Relaxed structures from a DFT study of these cases:
- an O vacancy with added 2 H near the interface of amorphous Al2O3 on amorphous InGaZnO4
- an O vacancy near the interface of amorphous Al2O3 on amorphous InGaZnO4

They can include metastable forms and reference structures, such as a clean host or a free molecule. Learned potentials proposed many of the starting structures, and made any amorphous part.

A periodic cell (Al52Ga20H2In20O157Zn20, charge +2), relaxed in r2SCAN:
271
Lattice="11 0 0 0 11 0 0 0 25.6374" pbc="T T T"
O 7.521 9.463 0.237
Ga 8.301 3.721 0.318
O 0.274 9.894 0.252
In 2.519 3.875 0.442
Zn 6.932 0.252 0.685
Zn 3.541 0.517 0.687
O 5.709 7.153 0.736
Ga 5.764 5.266 1.032
In 9.374 9.084 1.018
In 3.556 7.485 1.077
O 5.846 3.217 1.156
O 8.912 5.303 1.173
In 10.905 6.128 1.198
O 1.372 7.683 1.161
O 3.856 5.274 1.383
O 9.059 2.62 1.627
Zn 10.958 2.881 1.633
O 3.325 9.79 1.616
O 0.41 0.962 1.738
O 3.082 2.198 1.67
Zn 1.439 9.6 1.854
O 0.885 4.45 2.215
O 5.814 0.329 2.388
O 8.757 10.618 2.426
O 9.541 7.584 2.548
Ga 5.772 2.165 2.592
Ga 10.338 0.29 3.049
O 6.256 5.398 2.956
Zn 8.447 5.816 3.036
O 4.151 7.575 3.103
Zn 4.279 4.78 3.256
Ga 2.785 2.022 3.458
Zn 8.836 2.851 3.519
O 0.364 9.728 3.519
In 4.227 9.815 3.505
O 0.859 6.7 3.74
O 7.094 2.17 3.895
O 4.539 2.822 3.877
Ga 10.608 8.026 3.996
Ga 1.032 4.85 4.052
In 7.303 10.861 4.055
O 2.927 0.371 4.185
O 9.517 4.514 4.206
In 5.959 7.175 4.221
Zn 2.666 7.139 4.277
O 6.027 9.236 4.313
O 1.572 2.983 4.427
O 10.073 1.411 4.488
O 2.976 5.216 4.573
H 6.327 4.511 4.863
O 7.869 6.665 4.998
Zn 1.572 10.245 5.039
O 2.893 8.846 5.112
Ga 5.639 2.353 5.444
O 8.658 9.993 5.425
Zn 0.108 2.817 5.735
O 6.4 0.748 5.834
O 6.413 4.14 5.765
O 10.52 8.082 5.81
O 0.708 4.883 6.006
In 8.62 4.794 6.068
O 4.981 6.832 6.073
In 9.669 0.485 6.415
In 2.713 4.039 6.353
In 8.517 8.137 6.506
O 4.098 2.349 6.552
O 0.741 10.754 6.718
O 9.429 2.783 6.809
Zn 0.253 6.57 6.807
In 3.831 8.32 6.912
Zn 2.717 0.939 7.131
O 1.414 2.521 7.243
O 4.087 10.398 7.308
Zn 5.516 5.54 7.36
O 9.298 6.237 7.46
O 1.708 7.717 7.616
In 6.336 10.813 7.649
O 7.004 8.784 7.78
H 7.522 4.34 7.908
Ga 0.785 9.337 7.936
O 3.977 4.521 7.965
O 8.441 0.43 8.105
In 8.112 2.54 8.548
Ga 4.403 2.74 8.533
O 6.095 1.931 8.565
O 10.122 9.083 8.705
In 0.296 3.124 8.941
O 4.246 8.294 9.012
O 3.343 1.202 9.099
Zn 8.379 5.522 9.113
O 6.11 5.99 9.191
Ga 3.88 10.201 9.226
O 1.975 9.788 9.345
O 10.945 1.151 9.506
O 9.425 3.849 9.608
Zn 2.276 7.571 9.572
In 6.347 8.147 9.682
O 5.708 10.42 9.747
O 1.782 3.963 10.035
In 9.389 10.918 9.997
Zn 1.658 0.552 10.101
Ga 10.023 7.92 10.205
O 4.591 3.431 10.349
O 8.332 7.111 10.269
Ga 4.802 5.284 10.364
O 0.525 6.92 10.384
Zn 6.109 1.276 10.522
O 8.077 1.513 10.546
O 3.31 6.418 10.715
Ga 2.95 3.028 11.22
O 9.787 9.392 11.35
In 1.235 5.341 11.646
O 2.19 1.435 11.676
In 9.183 2.805 11.798
O 3.417 9.375 11.788
Ga 4.275 7.537 11.949
O 5.94 8.521 11.915
O 5.527 5.96 11.987
Zn 7.617 6.319 12.055
O 5.222 1.245 12.201
O 10.971 3.673 12.241
O 8.15 4.542 12.381
Zn 5 10.353 12.42
O 2.898 4.275 12.535
O 10.134 1.039 12.746
Ga 0.957 1.27 13.028
O 8.338 7.793 13.241
Ga 9.839 8.992 13.162
Ga 2.316 9.113 13.296
Zn 4.396 4.947 13.448
O 0.576 8.281 13.416
O 3.308 7.354 13.471
O 0.575 5.627 13.645
Ga 5.945 2.049 13.659
O 7.809 2.181 13.702
Ga 6.723 8.469 13.778
O 1.573 10.757 13.869
O 5.904 3.853 13.982
Al 7.767 4.075 14.047
O 6.253 10.218 14.045
Al 0.075 3.997 14.06
O 1.012 2.517 14.322
Al 0.654 6.999 14.665
O 9.528 9.954 14.668
In 9.325 1.076 14.799
O 9.444 3.781 14.828
O 7.497 5.606 15.014
O 3.164 9.25 15.064
O 5.76 7.632 15.205
O 5.327 1.472 15.342
O 4.164 5.716 15.335
Al 3.683 7.527 15.31
Al 1.994 10.456 15.614
O 2.013 6.792 15.718
O 10.236 7.256 15.655
Al 6.185 10.951 15.661
O 3.094 3.422 15.817
Al 5.862 5.713 15.826
Al 1.435 2.53 16.072
O 0.68 4.276 16.06
Al 2.473 5.066 16.075
Al 8.661 6.513 16.057
O 7.821 0.338 16.209
Al 9.869 8.994 16.167
O 2.285 1.011 16.291
O 0.544 9.669 16.349
Al 4.617 2.779 16.396
O 8.2 8.264 16.358
O 10.559 1.876 16.465
Al 9.84 3.578 16.661
O 5.778 4.112 16.75
O 5.55 9.768 16.788
Al 6.535 8.241 16.932
O 8.097 2.808 17.238
O 8.941 5.146 17.183
O 3.98 7.679 17.286
O 6.669 6.411 17.356
Al 7.3 4.317 17.619
O 2.776 10.188 17.702
Al 7.908 1.155 17.773
O 2.534 5.224 17.846
O 4.328 1.954 17.915
Al 4.223 9.319 17.857
Al 2.669 1.071 18.131
O 1.56 2.586 18.051
Al 1.041 9.601 18.056
Al 2.751 6.888 18.328
O 10.339 3.518 18.492
O 10.178 9.101 18.454
Al 10.902 1.789 18.631
Al 1.172 4.31 18.634
O 1.391 7.967 18.563
O 6.499 0.54 18.653
O 9.337 0.808 18.745
O 6.749 8.513 18.717
O 0.885 0.203 18.827
O 0.136 5.756 18.881
Al 7.215 6.796 19.142
Al 9.473 5.056 19.197
Al 10.711 7.447 19.246
O 7.474 4.753 19.325
O 8.957 6.848 19.311
Al 5.137 1.533 19.465
O 4.568 9.356 19.647
Al 9.489 10.286 19.625
Al 6.396 9.982 19.793
O 3.362 0.915 19.88
O 3.468 6.746 19.942
O 1.886 4.242 20.343
O 0.453 1.909 20.445
O 5.964 6.403 20.356
O 5.996 2.817 20.462
O 8.011 10.164 20.51
Al 0.98 0.193 20.71
Al 4.85 7.774 20.743
Al 6.166 4.636 20.778
O 5.584 0.366 20.886
O 9.773 4.72 20.931
O 2.098 9.769 20.864
Al 3.777 10.507 20.937
O 0.112 7.493 20.984
Al 2.952 5.481 21.053
O 10.463 10.331 21.058
Al 1.297 3 21.472
O 6.197 8.786 21.491
O 4.385 4.595 21.652
Al 6.599 1.667 21.821
Al 0.05 5.796 21.791
Al 1.674 8.169 21.764
O 3.613 8.193 22.026
Al 7.601 9.616 22.139
O 1.813 6.27 22.152
O 8.271 2.338 22.259
O 7.201 4.853 22.297
Al 8.887 4.184 22.378
O 0.992 0.458 22.538
O 2.689 2.453 22.507
O 0.413 3.957 22.636
O 3.876 10.926 22.762
Al 4.141 3.373 22.91
Al 10.616 10.221 22.855
O 6.994 0.096 23.031
O 9.067 9.072 23.002
O 5.61 2.402 23.135
O 9.793 5.931 23.094
Al 2.469 0.842 23.302
O 0.77 8.839 23.284
Al 4.131 7.877 23.649
Al 6.597 5.748 23.7
O 5.035 6.421 23.716
Al 9.277 7.453 23.763
Al 5.35 10.798 23.75
Al 8.695 1.698 23.874
O 10.002 0.522 24.203
O 9.309 3.53 24.235
O 7.582 7.154 24.216
Al 0.084 3.943 24.327
O 5.324 9.099 24.291
O 4.056 3.477 24.69
O 2.813 7.996 24.792
O 2.151 0.532 24.972
Al 5.705 2.613 25.008
Al 1.027 8.364 25.018
O 6.721 4.599 25.093
O 5.188 0.792 25.242
O 7.496 1.938 25.189
O 0.973 5.149 25.242
O 10.253 7.64 25.246
Al 6.527 8.184 25.218
O 0.606 2.585 25.352
Al 0.441 0.731 25.493

A periodic cell (Al52Ga20H2In20O157Zn20, charge +2), relaxed in r2SCAN:
271
Lattice="11 0 0 0 11 0 0 0 25.6374" pbc="T T T"
O 7.53 9.489 0.238
Ga 8.306 3.719 0.304
O 0.277 9.906 0.252
In 2.537 3.9 0.475
Zn 6.944 0.275 0.72
Zn 3.546 0.549 0.709
O 5.693 7.183 0.691
Ga 5.776 5.299 1.008
In 9.38 9.098 1.023
O 8.941 5.303 1.117
In 3.564 7.505 1.085
O 5.877 3.233 1.169
In 10.918 6.138 1.176
O 1.381 7.699 1.16
O 3.881 5.293 1.406
O 9.07 2.624 1.618
Zn 10.972 2.889 1.633
O 3.33 9.828 1.649
O 0.41 0.968 1.738
O 3.105 2.216 1.702
Zn 1.442 9.621 1.855
O 0.91 4.465 2.191
O 5.85 0.382 2.43
O 8.749 10.626 2.442
O 9.548 7.577 2.533
Ga 5.817 2.222 2.641
O 6.329 5.475 2.875
Zn 8.433 5.806 2.973
Ga 10.332 0.307 3.05
O 4.177 7.602 3.104
Zn 4.386 4.809 3.292
Ga 2.846 2.055 3.499
Zn 8.871 2.892 3.505
O 0.351 9.733 3.511
In 4.231 9.844 3.537
O 0.882 6.714 3.746
O 7.133 2.264 3.946
O 4.587 2.878 3.924
Ga 1.083 4.862 4.022
Ga 10.608 8.018 3.986
In 7.296 10.887 4.088
O 9.534 4.569 4.173
In 5.989 7.181 4.215
O 2.946 0.408 4.261
Zn 2.695 7.145 4.27
O 6.023 9.251 4.348
O 1.583 3.001 4.413
O 10.084 1.446 4.479
O 3.014 5.224 4.564
O 7.878 6.73 5.024
Zn 1.546 10.257 5.025
O 2.877 8.862 5.105
Ga 5.781 2.504 5.508
O 8.649 10.037 5.468
Zn 0.061 2.898 5.713
O 6.367 0.789 5.818
O 10.511 8.087 5.802
In 8.507 4.821 5.984
O 0.746 4.873 5.979
O 4.955 6.818 6.037
O 6.542 4.063 6.223
In 2.71 4.025 6.335
In 9.654 0.56 6.413
In 8.528 8.163 6.534
O 4.134 2.405 6.576
Zn 0.237 6.541 6.746
O 0.697 10.74 6.696
O 9.376 2.832 6.792
In 3.87 8.331 6.867
Zn 2.775 0.923 7.027
O 1.428 2.445 7.153
Zn 5.427 5.358 7.167
O 4.108 10.395 7.276
O 9.333 6.156 7.427
O 1.672 7.704 7.574
In 6.367 10.862 7.63
O 6.995 8.825 7.776
Ga 0.72 9.326 7.89
O 8.44 0.518 8.115
O 3.872 4.533 8.068
Ga 4.374 2.695 8.537
O 6.063 1.89 8.595
In 8.067 2.664 8.563
H 7.543 4.433 8.716
O 10.048 9.055 8.656
In 0.469 2.867 8.946
O 4.254 8.288 8.994
O 3.292 1.137 9.089
O 5.824 6.045 9.093
H 6.644 5.518 9.244
Ga 3.887 10.212 9.175
Zn 9.329 5.494 9.278
O 1.962 9.664 9.318
Zn 2.311 7.604 9.427
O 0.054 0.927 9.505
O 9.69 3.637 9.659
In 6.336 8.213 9.678
O 5.7 10.408 9.754
In 9.344 10.948 9.978
O 1.833 3.858 10.064
Zn 1.711 0.338 10.244
O 0.003 6.521 10.194
O 8.182 7.076 10.182
Ga 9.863 7.948 10.174
Ga 4.46 5.24 10.255
O 4.56 3.382 10.351
Zn 6.099 1.278 10.529
O 8.056 1.527 10.563
O 3.045 6.449 10.707
Ga 2.967 2.935 11.286
O 9.745 9.393 11.322
In 1.147 5.253 11.584
O 2.193 1.355 11.736
In 9.179 2.782 11.813
O 5.367 5.953 11.805
O 3.368 9.389 11.784
Ga 4.204 7.543 11.908
O 5.885 8.508 11.922
Zn 7.527 6.295 11.963
O 5.187 1.254 12.203
O 10.979 3.592 12.28
O 8.159 4.563 12.355
Zn 4.969 10.356 12.42
O 2.891 4.271 12.507
O 10.108 1.003 12.762
Ga 0.921 1.244 13.064
Ga 9.801 8.963 13.136
O 8.291 7.779 13.18
Ga 2.292 9.115 13.314
Zn 4.377 4.97 13.417
O 0.552 8.259 13.351
O 3.298 7.359 13.463
O 0.557 5.605 13.593
Ga 5.928 2.072 13.651
O 7.793 2.195 13.696
Ga 6.691 8.464 13.76
O 5.898 3.886 13.928
O 1.529 10.73 13.912
Al 7.767 4.094 14.024
O 6.232 10.217 14.037
Al 0.083 3.982 14.084
O 1.023 2.5 14.337
Al 0.645 6.977 14.609
O 9.502 9.935 14.636
In 9.3 1.068 14.802
O 9.434 3.782 14.822
O 7.485 5.61 15.003
O 3.151 9.243 15.069
O 5.752 7.63 15.202
O 5.322 1.484 15.334
O 4.155 5.714 15.321
Al 3.67 7.521 15.307
O 10.221 7.245 15.591
O 1.993 6.782 15.68
Al 1.984 10.44 15.655
Al 6.167 10.953 15.653
O 3.086 3.422 15.825
Al 5.853 5.712 15.819
O 0.672 4.277 16.031
Al 8.657 6.502 16.043
Al 1.43 2.526 16.083
Al 2.462 5.066 16.067
Al 9.862 8.976 16.113
O 7.807 0.331 16.204
O 2.279 1.007 16.303
Al 4.605 2.775 16.405
O 8.206 8.252 16.363
O 0.511 9.658 16.366
O 10.545 1.875 16.459
Al 9.819 3.57 16.659
O 5.773 4.108 16.734
O 5.538 9.764 16.782
Al 6.535 8.24 16.929
O 8.086 2.803 17.235
O 8.931 5.143 17.174
O 3.962 7.671 17.279
O 6.657 6.407 17.351
Al 7.291 4.316 17.615
O 2.753 10.169 17.687
Al 7.9 1.149 17.775
O 2.515 5.229 17.837
O 4.317 1.948 17.921
Al 4.211 9.312 17.853
Al 2.653 1.064 18.142
O 1.549 2.592 18.05
Al 1.012 9.591 18.08
Al 2.746 6.884 18.338
O 10.328 3.518 18.488
O 10.187 9.099 18.517
Al 10.894 1.792 18.641
Al 1.167 4.313 18.647
O 1.384 7.956 18.57
O 6.491 0.535 18.651
O 9.332 0.808 18.745
O 6.747 8.512 18.711
O 0.887 0.211 18.829
O 0.126 5.752 18.893
Al 7.208 6.794 19.139
Al 9.464 5.051 19.209
O 7.469 4.746 19.321
O 8.948 6.839 19.317
Al 10.701 7.443 19.268
Al 5.129 1.525 19.471
O 4.559 9.351 19.641
Al 9.483 10.295 19.647
Al 6.389 9.977 19.796
O 3.352 0.904 19.884
O 3.469 6.741 19.947
O 1.893 4.244 20.345
O 0.454 1.92 20.448
O 5.96 6.399 20.351
O 5.99 2.812 20.463
O 8.001 10.174 20.517
Al 0.981 0.204 20.719
Al 4.849 7.771 20.745
Al 6.161 4.632 20.78
O 5.576 0.361 20.887
O 9.772 4.714 20.941
O 2.083 9.769 20.861
Al 3.77 10.493 20.949
O 0.104 7.489 21.002
Al 2.956 5.481 21.064
O 10.456 10.36 21.076
Al 1.306 3.004 21.479
O 6.201 8.784 21.478
O 4.387 4.59 21.656
Al 6.594 1.665 21.824
Al 0.054 5.791 21.807
Al 1.668 8.175 21.77
O 3.614 8.221 22.02
Al 7.596 9.62 22.144
O 1.821 6.281 22.157
O 8.265 2.34 22.255
O 7.199 4.858 22.293
Al 8.879 4.183 22.384
O 1 0.47 22.544
O 2.695 2.462 22.516
O 0.435 3.977 22.638
O 3.875 10.935 22.77
Al 4.145 3.379 22.927
Al 10.616 10.235 22.867
O 6.994 0.105 23.03
O 9.066 9.081 23.003
O 5.606 2.396 23.144
O 9.792 5.935 23.102
Al 2.474 0.853 23.314
O 0.773 8.853 23.287
Al 4.137 7.899 23.645
Al 6.594 5.766 23.689
O 5.031 6.435 23.672
Al 9.281 7.461 23.763
Al 5.352 10.825 23.761
Al 8.697 1.701 23.868
O 10.006 0.529 24.203
O 9.321 3.529 24.218
O 7.581 7.171 24.208
Al 0.098 3.949 24.328
O 5.336 9.12 24.272
O 4.063 3.486 24.706
O 2.825 8.024 24.795
O 2.159 0.542 24.985
Al 5.711 2.623 25.025
Al 1.036 8.382 25.02
O 6.718 4.612 25.078
O 7.504 1.951 25.186
O 0.995 5.159 25.23
O 10.261 7.656 25.243
Al 6.539 8.217 25.205
O 5.196 0.803 25.262
O 0.612 2.593 25.354
Al 0.445 0.742 25.498

A periodic cell (Al52Ga20H2In20O157Zn20, charge +2), relaxed in r2SCAN:
271
Lattice="11 0 0 0 11 0 0 0 25.6374" pbc="T T T"
O 7.494 9.513 0.239
O 0.254 9.88 0.225
Ga 8.265 3.693 0.317
In 2.484 3.866 0.466
Zn 3.52 0.542 0.68
O 5.666 7.204 0.696
Zn 6.985 0.331 0.766
Ga 5.748 5.304 0.986
In 9.351 9.053 0.972
In 3.543 7.487 1.072
O 1.365 7.688 1.147
O 5.887 3.241 1.182
O 8.935 5.249 1.15
In 10.911 6.11 1.189
O 3.844 5.292 1.343
Zn 10.915 2.852 1.611
O 0.367 0.931 1.713
O 2.997 2.154 1.663
O 8.996 2.569 1.658
O 3.315 9.869 1.718
Zn 1.418 9.603 1.821
O 0.873 4.416 2.158
O 8.755 10.546 2.415
O 9.471 7.566 2.518
O 6.076 0.554 2.555
Ga 5.89 2.385 2.765
O 6.288 5.486 2.836
Ga 10.32 0.246 3.023
Zn 8.392 5.779 2.979
O 4.094 7.561 3.116
Zn 4.231 4.784 3.213
Ga 2.843 2.015 3.471
Zn 8.895 2.836 3.54
O 0.34 9.684 3.501
In 4.111 9.754 3.634
O 0.762 6.644 3.68
O 4.472 2.921 3.84
Ga 0.837 4.778 4.038
Ga 10.527 7.987 3.978
In 7.326 10.648 4.041
O 7.065 2.889 4.124
O 9.715 4.521 4.139
Zn 2.557 7.087 4.215
In 5.941 7.082 4.212
O 1.505 2.936 4.318
O 2.931 0.413 4.427
O 5.931 9.17 4.384
O 9.976 1.346 4.463
O 2.899 5.202 4.516
O 7.872 6.56 4.998
O 2.807 8.771 5.144
Zn 1.469 10.176 5.057
O 8.68 9.804 5.38
Ga 6.077 2.523 5.689
Zn 0.212 2.583 5.694
O 6.817 0.818 5.809
O 10.501 7.953 5.795
In 8.746 4.735 5.986
O 0.726 4.785 6.046
O 4.992 6.678 6.051
In 2.776 3.982 6.226
In 9.523 0.414 6.382
O 4.374 2.352 6.447
In 8.522 8.007 6.549
O 0.539 10.666 6.642
Zn 3.052 0.874 6.74
O 6.946 3.892 6.8
Zn 0.334 6.497 6.759
O 9.62 2.71 6.878
In 3.882 8.199 6.868
O 1.636 2.334 7.065
O 4.261 10.291 7.164
Zn 5.536 5.306 7.274
O 9.337 6.107 7.471
O 1.675 7.704 7.601
In 6.411 10.761 7.59
O 7.011 8.719 7.781
O 3.934 4.42 7.899
Ga 0.732 9.347 7.91
O 8.427 0.426 8.136
In 8.026 2.577 8.485
Ga 4.379 2.662 8.483
O 6.075 1.818 8.559
In 0.374 2.918 8.71
O 10.075 9.084 8.694
O 3.363 1.08 8.916
O 4.248 8.236 8.974
O 6.073 6.013 9.084
H 7.042 5.951 9.115
Ga 3.905 10.186 9.095
O 2.006 9.739 9.248
Zn 9.51 5.548 9.334
O 0.045 1.01 9.412
Zn 2.326 7.593 9.437
O 9.502 3.669 9.508
In 6.306 8.211 9.744
O 5.708 10.358 9.712
O 1.651 3.927 9.945
In 9.407 10.988 10.016
Zn 1.762 0.487 10.072
H 7.019 3.944 10.188
O 8.209 7.13 10.233
Ga 9.876 8.029 10.212
O 4.513 3.253 10.32
O 10.905 6.539 10.26
Zn 6.089 1.217 10.503
O 8.06 1.511 10.546
Ga 5.681 4.683 10.584
O 2.676 6.685 10.954
Ga 2.841 3.102 11.153
O 9.785 9.448 11.375
O 2.17 1.456 11.621
In 1.146 5.362 11.619
In 9.151 2.776 11.806
O 3.388 9.396 11.775
O 5.285 5.855 11.884
Ga 4.118 7.427 11.865
O 5.855 8.401 11.925
Zn 8.051 6.401 12.096
O 5.256 1.182 12.198
O 10.922 3.653 12.25
O 8.166 4.591 12.397
Zn 4.943 10.311 12.445
O 2.769 4.24 12.55
O 10.12 0.995 12.723
Ga 0.95 1.274 12.982
Ga 9.879 9.101 13.209
O 8.365 7.893 13.261
Ga 2.331 9.101 13.289
Zn 4.275 4.92 13.449
O 0.571 8.294 13.407
O 3.352 7.382 13.512
Ga 5.932 2.043 13.634
O 0.448 5.65 13.626
O 7.802 2.204 13.668
Ga 6.652 8.421 13.735
O 1.566 10.761 13.835
O 5.877 3.862 13.892
Al 7.742 4.087 14.049
O 6.232 10.18 14.032
Al 0.05 3.995 14.065
O 0.947 2.48 14.323
Al 0.624 7.005 14.659
O 9.55 9.999 14.737
In 9.325 1.113 14.806
O 9.414 3.757 14.841
O 7.49 5.622 15.002
O 3.153 9.267 15.079
O 5.752 7.617 15.216
O 5.314 1.471 15.316
O 4.143 5.708 15.338
Al 3.666 7.535 15.319
Al 1.971 10.473 15.575
Al 6.169 10.941 15.634
O 1.992 6.782 15.697
O 10.23 7.276 15.679
O 3.076 3.418 15.798
Al 5.846 5.726 15.809
O 0.668 4.274 16.029
Al 1.418 2.527 16.064
Al 2.458 5.065 16.071
Al 8.654 6.529 16.062
O 7.79 0.373 16.188
Al 9.872 9.006 16.236
O 2.273 1.009 16.288
O 0.565 9.667 16.349
Al 4.603 2.774 16.378
O 8.19 8.27 16.371
O 10.549 1.883 16.493
Al 9.819 3.582 16.671
O 5.778 4.105 16.701
O 5.545 9.767 16.78
Al 6.526 8.24 16.928
O 8.928 5.154 17.179
O 8.083 2.822 17.253
O 3.957 7.684 17.288
O 6.651 6.4 17.355
Al 7.278 4.335 17.61
O 2.788 10.21 17.741
Al 7.882 1.163 17.766
O 2.516 5.226 17.842
O 4.322 1.965 17.907
Al 4.224 9.323 17.858
O 1.553 2.592 18.045
Al 1.067 9.614 18.049
Al 2.666 1.08 18.129
Al 2.736 6.889 18.334
O 10.153 9.105 18.404
O 10.332 3.527 18.491
Al 10.885 1.79 18.61
Al 1.161 4.311 18.641
O 1.378 7.976 18.565
O 6.481 0.541 18.652
O 9.316 0.809 18.73
O 6.727 8.509 18.714
O 0.863 0.205 18.82
O 0.124 5.761 18.874
Al 7.197 6.794 19.142
Al 9.458 5.062 19.19
Al 10.697 7.45 19.232
O 7.453 4.763 19.32
O 8.942 6.855 19.301
Al 5.124 1.539 19.463
Al 9.476 10.287 19.603
O 4.56 9.36 19.652
Al 6.384 9.983 19.792
O 3.355 0.933 19.884
O 3.451 6.745 19.948
O 1.874 4.246 20.346
O 0.438 1.915 20.434
O 5.944 6.406 20.357
O 5.975 2.825 20.464
O 8.003 10.16 20.5
Al 0.964 0.2 20.698
Al 4.837 7.781 20.745
Al 6.148 4.642 20.781
O 5.577 0.371 20.888
O 9.754 4.727 20.921
O 2.087 9.782 20.857
Al 3.769 10.517 20.939
O 0.097 7.498 20.97
O 10.453 10.323 21.036
Al 2.94 5.482 21.065
Al 1.279 3.001 21.47
O 6.19 8.79 21.489
O 4.369 4.591 21.671
Al 1.661 8.175 21.748
Al 6.58 1.678 21.818
Al 0.033 5.8 21.781
O 3.595 8.211 22.019
Al 7.588 9.628 22.133
O 8.249 2.351 22.242
O 1.794 6.279 22.15
O 7.185 4.865 22.293
Al 8.872 4.193 22.375
O 0.971 0.46 22.528
O 2.664 2.46 22.519
O 0.387 3.961 22.625
Al 10.599 10.218 22.837
O 3.871 10.946 22.768
Al 4.123 3.367 22.931
O 7.002 0.117 23.031
O 9.054 9.075 22.992
O 9.767 5.934 23.077
O 5.584 2.377 23.154
Al 2.448 0.841 23.296
O 0.756 8.838 23.267
Al 4.125 7.913 23.642
Al 6.579 5.773 23.687
O 5.019 6.45 23.69
Al 9.26 7.453 23.747
Al 8.668 1.691 23.849
Al 5.352 10.845 23.764
O 9.977 0.515 24.183
O 9.288 3.528 24.224
O 7.566 7.179 24.22
Al 0.063 3.937 24.318
O 5.317 9.136 24.264
O 4.037 3.46 24.715
O 2.813 8.045 24.795
O 2.13 0.513 24.963
Al 5.684 2.613 25.045
Al 1.017 8.363 24.997
O 6.697 4.62 25.072
O 7.488 1.955 25.181
O 0.966 5.145 25.213
O 10.248 7.623 25.227
Al 6.511 8.234 25.203
O 5.197 0.791 25.294
O 0.568 2.569 25.338
Al 0.415 0.718 25.468
